Relaxed surfaces of HfPd3 (Pm-3m)

Miller indices refer to the conventional cell with roughly a = 4.0 Å. A slab's termination, or an adsorbate's site, needn't be the most stable one. Unless it was free, the lattice is the bulk crystal's, which may come from another functional.

A (111) slab with CO added as an adsorbate (CHf4OPd12), relaxed in RPBE with the first 8 atoms held:
18
Lattice="5.7221 0 0 2.8611 4.9555 0 0 0 22.0081" pbc="T T F"
Pd 1.444 0.834 6.236
Pd 4.278 0.834 6.236
Pd 2.861 3.288 6.236
Hf 5.722 3.304 6.421
Hf 2.861 1.652 8.426
Pd 5.722 1.645 8.604
Pd 4.286 4.133 8.604
Pd 7.158 4.133 8.604
Pd 2.858 0.01 10.929
Pd 1.434 2.476 10.93
Pd 4.281 2.475 10.93
Hf 5.719 0.002 10.974
Hf 5.715 3.307 13.068
Pd 1.408 0.82 13.316
Pd 4.301 0.82 13.316
Pd 2.855 3.325 13.319
C 5.716 0.005 14.723
O 5.718 0.005 15.908

A (111) slab with CO added as an adsorbate (CHf4OPd12), relaxed in RPBE with the first 8 atoms held:
18
Lattice="5.7221 0 0 2.8611 4.9555 0 0 0 22.0081" pbc="T T F"
Pd 1.444 0.834 6.236
Pd 4.278 0.834 6.236
Pd 2.861 3.288 6.236
Hf 5.722 3.304 6.421
Hf 2.861 1.652 8.426
Pd 5.722 1.645 8.604
Pd 4.286 4.133 8.604
Pd 7.158 4.133 8.604
Pd 2.861 0.009 10.907
Pd 1.434 2.476 10.915
Pd 4.289 2.476 10.916
Hf 5.722 0.017 11.029
Pd 2.861 3.387 13.204
Hf 5.723 3.4 13.162
Pd 1.409 0.929 13.296
Pd 4.313 0.929 13.296
C 2.863 0.093 14.84
O 2.862 0.571 15.918

A (111) slab with CO added as an adsorbate (CHf4OPd12), relaxed in RPBE with the first 8 atoms held:
18
Lattice="5.7221 0 0 2.8611 4.9555 0 0 0 22.0081" pbc="T T F"
Pd 1.444 0.834 6.236
Pd 4.278 0.834 6.236
Pd 2.861 3.288 6.236
Hf 5.722 3.304 6.421
Hf 2.861 1.652 8.426
Pd 5.722 1.645 8.604
Pd 4.286 4.133 8.604
Pd 7.158 4.133 8.604
Pd 2.861 0.007 10.903
Pd 1.436 2.474 10.903
Pd 4.286 2.474 10.903
Hf 0 0 11.073
Pd 1.422 0.821 13.244
Pd 4.3 0.821 13.244
Pd 2.861 3.313 13.244
Hf 5.722 3.304 13.182
C 5.722 3.304 15.5
O 5.722 3.304 16.65
